Relaxed structures from a DFT study of these cases:
- the reaction Ti* + Hacac(g) → Ti(acac)* + H* (on O) at a top Ti atom (originally bonded to 5 O) on bare rutile TiO2(110)
- a top Ti atom (originally bonded to 5 O) carrying 1 acac (the surface has 1 H on its O atoms) on bare rutile TiO2(110)

They can include metastable forms and reference structures, such as a clean host or a free molecule. Learned potentials proposed many of the starting structures, and made any amorphous part.

A slab (H12O78Ti36), relaxed in r2SCAN+rVV10 with the first 54 atoms held:
126
Lattice="10.9719 0 0 3.3121 10.4601 0 0 0 30" pbc="T T F"
H 0.693 0.504 6
H 3.074 2.247 6
H 5.455 3.991 6
H 7.835 5.734 6
H 10.216 7.477 6
H 12.597 9.221 6
H 6.201 1.511 6.433
O 2.484 1.582 6.391
O 4.865 3.325 6.391
H 8.581 3.255 6.433
H 10.962 4.998 6.433
O 7.245 5.068 6.391
H 2.371 6.741 6.433
O 9.626 6.812 6.391
H 4.751 8.485 6.433
O 12.007 8.555 6.391
H 7.132 10.228 6.433
O 3.415 10.299 6.391
O 6.676 0.872 7.001
O 9.057 2.615 7.001
O 11.438 4.358 7.001
O 2.846 6.102 7.001
O 5.227 7.845 7.001
O 7.608 9.588 7.001
Ti 0 0 8.27
Ti 5.486 0 8.27
O 9.032 0.152 8.27
O 4.321 1.591 8.27
Ti 2.381 1.743 8.27
Ti 7.867 1.743 8.27
O 11.413 1.895 8.27
O 6.701 3.335 8.27
Ti 4.761 3.487 8.27
Ti 10.247 3.487 8.27
O 2.821 3.639 8.27
O 9.082 5.078 8.27
Ti 1.656 5.23 8.27
Ti 7.142 5.23 8.27
O 5.202 5.382 8.27
O 11.463 6.821 8.27
Ti 4.037 6.973 8.27
Ti 9.523 6.973 8.27
O 7.583 7.125 8.27
O 2.871 8.565 8.27
Ti 6.417 8.717 8.27
Ti 11.903 8.717 8.27
O 9.963 8.869 8.27
O 5.252 10.308 8.27
O 6.676 0.872 9.538
O 9.057 2.615 9.538
O 11.438 4.358 9.538
O 2.846 6.102 9.538
O 5.227 7.845 9.538
O 7.608 9.588 9.538
O 2.403 1.729 10.305
O 4.784 3.472 10.305
O 7.164 5.217 10.305
O 9.545 6.959 10.305
O 11.926 8.702 10.305
O 3.334 10.446 10.305
Ti 1.261 0.793 11.466
Ti 3.641 2.537 11.466
Ti 6.023 4.28 11.466
Ti 8.403 6.023 11.466
Ti 10.784 7.766 11.466
Ti 13.164 9.51 11.466
O 8.644 0.692 11.552
O 4.742 1.026 11.564
O 11.025 2.436 11.551
O 7.123 2.77 11.564
O 2.434 4.179 11.551
O 9.504 4.513 11.563
O 4.814 5.922 11.552
O 11.884 6.256 11.564
O 7.195 7.666 11.552
O 3.293 7.999 11.564
O 9.575 9.409 11.552
O 5.674 9.743 11.565
Ti 6.732 0.805 11.688
Ti 9.114 2.548 11.688
Ti 11.494 4.292 11.688
Ti 2.904 6.035 11.687
Ti 5.284 7.779 11.688
Ti 7.665 9.522 11.687
O 2.395 1.737 12.843
O 4.776 3.481 12.843
O 7.158 5.222 12.843
O 9.538 6.966 12.843
O 11.918 8.71 12.843
O 3.327 10.454 12.843
O 6.702 0.846 13.528
O 9.083 2.59 13.528
O 11.464 4.334 13.528
O 2.873 6.077 13.528
O 5.253 7.82 13.528
O 7.634 9.564 13.528
Ti 2.399 1.731 14.637
Ti 4.78 3.474 14.637
Ti 7.161 5.216 14.638
Ti 9.541 6.96 14.637
Ti 11.922 8.704 14.637
Ti 3.331 10.447 14.637
O 9.083 0.094 14.969
O 4.311 1.616 14.954
Ti 7.886 1.729 15.017
O 11.464 1.837 14.97
O 6.692 3.359 14.955
Ti 10.266 3.472 15.017
O 2.872 3.581 14.969
O 9.073 5.103 14.955
Ti 1.675 5.216 15.017
O 5.254 5.324 14.969
O 11.453 6.846 14.955
Ti 4.056 6.959 15.017
O 7.634 7.067 14.969
O 2.862 8.589 14.954
Ti 6.437 8.702 15.017
O 10.015 8.811 14.969
O 5.243 10.332 14.953
Ti 8.817 10.446 15.017
O 6.695 0.858 16.079
O 9.075 2.602 16.079
O 11.456 4.345 16.079
O 2.864 6.088 16.079
O 5.245 7.832 16.079
O 7.626 9.575 16.079

A slab (C5H20O80Ti36), relaxed in r2SCAN+rVV10 with the first 54 atoms held:
141
Lattice="10.9719 0 0 3.3121 10.4601 0 0 0 30" pbc="T T F"
H 0.693 0.504 6
H 3.074 2.247 6
H 5.455 3.991 6
H 7.835 5.734 6
H 10.216 7.477 6
H 12.597 9.221 6
H 6.201 1.511 6.433
O 2.484 1.582 6.391
O 4.865 3.325 6.391
H 8.581 3.255 6.433
H 10.962 4.998 6.433
O 7.245 5.068 6.391
H 2.371 6.741 6.433
O 9.626 6.812 6.391
H 4.751 8.485 6.433
O 12.007 8.555 6.391
H 7.132 10.228 6.433
O 3.415 10.299 6.391
O 6.676 0.872 7.001
O 9.057 2.615 7.001
O 11.438 4.358 7.001
O 2.846 6.102 7.001
O 5.227 7.845 7.001
O 7.608 9.588 7.001
Ti 0 0 8.27
Ti 5.486 0 8.27
O 9.032 0.152 8.27
O 4.321 1.591 8.27
Ti 2.381 1.743 8.27
Ti 7.867 1.743 8.27
O 11.413 1.895 8.27
O 6.701 3.335 8.27
Ti 4.761 3.487 8.27
Ti 10.247 3.487 8.27
O 2.821 3.639 8.27
O 9.082 5.078 8.27
Ti 1.656 5.23 8.27
Ti 7.142 5.23 8.27
O 5.202 5.382 8.27
O 11.463 6.821 8.27
Ti 4.037 6.973 8.27
Ti 9.523 6.973 8.27
O 7.583 7.125 8.27
O 2.871 8.565 8.27
Ti 6.417 8.717 8.27
Ti 11.903 8.717 8.27
O 9.963 8.869 8.27
O 5.252 10.308 8.27
O 6.676 0.872 9.538
O 9.057 2.615 9.538
O 11.438 4.358 9.538
O 2.846 6.102 9.538
O 5.227 7.845 9.538
O 7.608 9.588 9.538
O 0.035 0.007 10.291
O 2.42 1.75 10.323
O 4.755 3.461 10.321
O 7.147 5.21 10.291
O 9.54 6.966 10.293
O 11.918 8.709 10.292
Ti 8.314 6.081 11.428
Ti 13.137 9.613 11.421
O 8.645 0.702 11.536
Ti 1.277 0.912 11.495
O 11.018 2.455 11.547
Ti 5.901 4.306 11.48
O 9.503 4.517 11.539
O 4.806 5.938 11.545
O 11.872 6.262 11.537
O 7.184 7.667 11.53
Ti 10.73 7.839 11.458
O 3.297 8.012 11.53
O 9.572 9.411 11.539
O 4.747 1.018 11.585
O 7.127 2.766 11.557
O 2.418 4.194 11.575
Ti 11.439 4.35 11.596
Ti 5.234 7.839 11.595
O 5.674 9.735 11.553
Ti 6.685 0.866 11.659
Ti 3.578 2.615 11.654
Ti 9.065 2.608 11.668
Ti 2.853 6.103 11.686
Ti 7.624 9.582 11.664
O 7.176 5.234 12.816
O 9.533 6.971 12.834
O 11.921 8.708 12.831
O 3.309 10.439 12.817
O 2.375 1.718 12.874
O 4.802 3.496 12.867
O 6.723 0.836 13.523
O 9.074 2.613 13.529
O 11.419 4.386 13.512
O 2.83 6.156 13.518
O 5.23 7.833 13.514
O 7.634 9.54 13.523
Ti 7.151 5.217 14.595
Ti 9.523 6.981 14.619
Ti 11.925 8.697 14.615
Ti 3.334 10.451 14.596
O 4.326 1.609 14.822
Ti 4.772 3.48 14.842
O 2.839 3.64 14.779
Ti 2.368 1.767 14.879
O 11.396 1.833 14.889
O 6.73 3.383 14.903
Ti 12.535 5.167 14.858
O 5.264 5.392 14.882
Ti 4.143 7.046 14.886
O 5.213 10.301 14.895
Ti 5.51 0.014 14.971
O 9.069 0.09 14.967
Ti 7.886 1.708 14.975
Ti 10.206 3.47 14.997
O 9.074 5.119 14.972
O 11.46 6.845 14.967
O 7.636 7.092 14.962
O 2.852 8.571 14.968
Ti 6.472 8.741 14.973
O 10.012 8.82 14.973
O 11.481 4.317 16.038
O 6.668 0.897 16.067
O 9.052 2.602 16.085
O 2.898 6.035 16.116
O 5.248 7.845 16.053
O 7.608 9.625 16.068
H 3.31 5.433 16.749
O 2.466 1.787 16.811
O 4.667 3.511 16.818
H 7.137 3.035 17.71
C 3.059 1.266 17.816
C 5.038 2.781 17.805
H 5.496 9.799 17.764
C 4.285 1.719 18.309
C 6.335 3.155 18.443
C 2.338 0.144 18.486
H 6.306 4.212 18.719
H 1.351 0.496 18.796
H 4.693 1.19 19.159
H 6.56 2.551 19.318
H 6.192 10.218 19.346

A slab (C5H20O80Ti36), relaxed in r2SCAN+rVV10 with the first 54 atoms held:
141
Lattice="10.9719 0 0 3.3121 10.4601 0 0 0 30" pbc="T T F"
H 0.693 0.504 6
H 3.074 2.247 6
H 5.455 3.991 6
H 7.835 5.734 6
H 10.216 7.477 6
H 12.597 9.221 6
H 6.201 1.511 6.433
O 2.484 1.582 6.391
O 4.865 3.325 6.391
H 8.581 3.255 6.433
H 10.962 4.998 6.433
O 7.245 5.068 6.391
H 2.371 6.741 6.433
O 9.626 6.812 6.391
H 4.751 8.485 6.433
O 12.007 8.555 6.391
H 7.132 10.228 6.433
O 3.415 10.299 6.391
O 6.676 0.872 7.001
O 9.057 2.615 7.001
O 11.438 4.358 7.001
O 2.846 6.102 7.001
O 5.227 7.845 7.001
O 7.608 9.588 7.001
Ti 0 0 8.27
Ti 5.486 0 8.27
O 9.032 0.152 8.27
O 4.321 1.591 8.27
Ti 2.381 1.743 8.27
Ti 7.867 1.743 8.27
O 11.413 1.895 8.27
O 6.701 3.335 8.27
Ti 4.761 3.487 8.27
Ti 10.247 3.487 8.27
O 2.821 3.639 8.27
O 9.082 5.078 8.27
Ti 1.656 5.23 8.27
Ti 7.142 5.23 8.27
O 5.202 5.382 8.27
O 11.463 6.821 8.27
Ti 4.037 6.973 8.27
Ti 9.523 6.973 8.27
O 7.583 7.125 8.27
O 2.871 8.565 8.27
Ti 6.417 8.717 8.27
Ti 11.903 8.717 8.27
O 9.963 8.869 8.27
O 5.252 10.308 8.27
O 6.676 0.872 9.538
O 9.057 2.615 9.538
O 11.438 4.358 9.538
O 2.846 6.102 9.538
O 5.227 7.845 9.538
O 7.608 9.588 9.538
O 0.04 0.015 10.323
O 2.372 1.717 10.323
O 4.766 3.462 10.288
O 7.168 5.22 10.291
O 9.539 6.96 10.292
O 11.939 8.722 10.289
Ti 5.905 4.377 11.418
Ti 10.73 7.909 11.42
Ti 3.492 2.596 11.485
O 7.117 2.772 11.549
O 2.418 4.193 11.537
O 9.504 4.522 11.549
O 4.809 5.929 11.518
Ti 8.31 6.152 11.461
O 11.879 6.258 11.534
O 7.187 7.667 11.527
O 3.302 7.999 11.545
O 9.573 9.415 11.53
Ti 13.151 9.675 11.487
O 8.634 0.71 11.551
O 4.745 1.021 11.56
O 11.013 2.458 11.577
Ti 11.417 4.398 11.591
Ti 5.205 7.885 11.583
O 5.677 9.73 11.58
Ti 1.167 0.926 11.668
Ti 6.674 0.897 11.66
Ti 9.036 2.645 11.675
Ti 2.84 6.11 11.676
Ti 7.602 9.619 11.665
O 4.787 3.504 12.808
O 7.149 5.23 12.833
O 9.534 6.971 12.831
O 11.906 8.688 12.81
O 2.419 1.76 12.873
O 14.275 10.438 12.874
O 6.691 0.86 13.524
O 9.037 2.64 13.529
O 11.447 4.394 13.513
O 2.856 6.1 13.515
O 5.254 7.785 13.507
O 7.652 9.544 13.518
Ti 4.77 3.48 14.584
Ti 7.148 5.232 14.617
Ti 9.529 6.971 14.616
Ti 11.942 8.683 14.589
O 11.434 1.881 14.796
O 5.263 10.318 14.802
Ti 10.951 0.046 14.873
O 9.021 0.081 14.887
O 4.359 1.639 14.878
Ti 2.41 1.723 14.88
O 2.897 3.655 14.919
Ti 12.54 5.157 14.873
Ti 4.14 7.043 14.855
O 2.834 8.53 14.891
Ti 7.853 1.739 14.994
O 6.692 3.379 14.965
Ti 10.215 3.459 14.984
O 9.059 5.106 14.968
O 5.239 5.348 14.986
O 11.451 6.83 14.956
O 7.629 7.084 14.968
Ti 6.46 8.753 14.969
O 10.005 8.805 14.968
Ti 8.846 10.441 14.97
O 11.471 4.317 16.042
O 5.221 7.87 16.036
O 6.678 0.865 16.08
O 9.084 2.567 16.072
O 2.853 6.112 16.139
O 7.607 9.623 16.064
O 0.096 0.02 16.802
O 2.365 1.662 16.819
H 3.257 5.526 16.787
H 2.993 8.072 17.718
C 2.69 0.935 17.82
H 4.786 1.25 17.755
C 3.979 9.94 17.808
C 5.21 10.358 18.317
C 3.978 1.287 18.49
C 3.219 8.836 18.466
H 13.237 9.233 18.823
H 3.913 2.315 18.856
H 5.591 9.821 19.174
H 4.212 0.621 19.316
H 3.764 8.392 19.296

A slab (C5H20O80Ti36), relaxed in r2SCAN+rVV10 with the first 54 atoms held:
141
Lattice="10.9719 0 0 3.3121 10.4601 0 0 0 30" pbc="T T F"
H 0.693 0.504 6
H 3.074 2.247 6
H 5.455 3.991 6
H 7.835 5.734 6
H 10.216 7.477 6
H 12.597 9.221 6
H 6.201 1.511 6.433
O 2.484 1.582 6.391
O 4.865 3.325 6.391
H 8.581 3.255 6.433
H 10.962 4.998 6.433
O 7.245 5.068 6.391
H 2.371 6.741 6.433
O 9.626 6.812 6.391
H 4.751 8.485 6.433
O 12.007 8.555 6.391
H 7.132 10.228 6.433
O 3.415 10.299 6.391
O 6.676 0.872 7.001
O 9.057 2.615 7.001
O 11.438 4.358 7.001
O 2.846 6.102 7.001
O 5.227 7.845 7.001
O 7.608 9.588 7.001
Ti 0 0 8.27
Ti 5.486 0 8.27
O 9.032 0.152 8.27
O 4.321 1.591 8.27
Ti 2.381 1.743 8.27
Ti 7.867 1.743 8.27
O 11.413 1.895 8.27
O 6.701 3.335 8.27
Ti 4.761 3.487 8.27
Ti 10.247 3.487 8.27
O 2.821 3.639 8.27
O 9.082 5.078 8.27
Ti 1.656 5.23 8.27
Ti 7.142 5.23 8.27
O 5.202 5.382 8.27
O 11.463 6.821 8.27
Ti 4.037 6.973 8.27
Ti 9.523 6.973 8.27
O 7.583 7.125 8.27
O 2.871 8.565 8.27
Ti 6.417 8.717 8.27
Ti 11.903 8.717 8.27
O 9.963 8.869 8.27
O 5.252 10.308 8.27
O 6.676 0.872 9.538
O 9.057 2.615 9.538
O 11.438 4.358 9.538
O 2.846 6.102 9.538
O 5.227 7.845 9.538
O 7.608 9.588 9.538
O 0.033 0.008 10.289
O 2.418 1.76 10.323
O 4.75 3.463 10.323
O 7.145 5.209 10.289
O 9.547 6.967 10.291
O 11.917 8.707 10.292
Ti 8.283 6.123 11.419
Ti 13.106 9.657 11.418
O 8.64 0.7 11.534
Ti 1.244 0.961 11.488
Ti 5.87 4.343 11.485
O 9.497 4.517 11.544
O 4.796 5.936 11.54
O 11.883 6.266 11.542
O 7.191 7.674 11.522
Ti 10.687 7.898 11.462
O 3.289 8.004 11.53
O 9.567 9.413 11.534
O 5.68 9.743 11.541
O 4.744 1.016 11.574
O 11.013 2.455 11.555
O 7.124 2.766 11.556
O 2.419 4.203 11.582
Ti 2.823 6.151 11.591
Ti 7.582 9.634 11.586
Ti 6.669 0.907 11.665
Ti 9.053 2.648 11.661
Ti 3.544 2.672 11.665
Ti 11.418 4.393 11.675
Ti 5.222 7.857 11.676
O 7.172 5.244 12.809
O 9.536 6.97 12.831
O 11.921 8.711 12.833
O 3.316 10.431 12.808
O 2.371 1.717 12.878
O 4.799 3.499 12.869
O 6.712 0.84 13.52
O 9.066 2.614 13.526
O 11.408 4.393 13.53
O 2.839 6.156 13.512
O 5.242 7.841 13.513
O 7.619 9.55 13.508
Ti 7.139 5.241 14.588
Ti 9.53 6.977 14.615
Ti 11.914 8.715 14.618
Ti 3.34 10.441 14.586
O 4.326 1.609 14.806
O 2.832 3.627 14.792
Ti 2.36 1.786 14.875
O 11.4 1.835 14.893
O 6.734 3.396 14.886
Ti 4.787 3.466 14.87
O 5.263 5.407 14.875
Ti 3.959 6.887 14.871
O 7.616 7.109 14.95
Ti 6.523 8.782 14.859
O 5.201 10.278 14.913
Ti 5.53 0.037 14.972
O 9.065 0.1 14.96
Ti 7.909 1.735 14.971
Ti 10.227 3.494 14.996
O 9.065 5.134 14.974
Ti 12.594 5.204 14.983
O 11.436 6.858 14.973
O 2.857 8.59 14.991
O 10.006 8.836 14.963
O 2.871 6.071 16.04
O 7.594 9.625 16.038
O 6.67 0.916 16.066
O 9.056 2.614 16.082
O 11.459 4.32 16.074
O 5.247 7.825 16.133
O 2.488 1.76 16.818
O 4.727 3.453 16.801
H 4.809 8.366 16.796
C 3.067 1.282 17.846
C 5.059 2.778 17.833
H 7.161 3.002 17.776
H 6.107 9.676 18.081
H 1.313 0.173 18.343
C 4.276 1.753 18.364
C 2.387 0.131 18.523
C 6.344 3.171 18.483
H 6.318 4.241 18.701
H 4.65 1.26 19.25
H 6.538 2.611 19.395
H 2.589 0.106 19.592
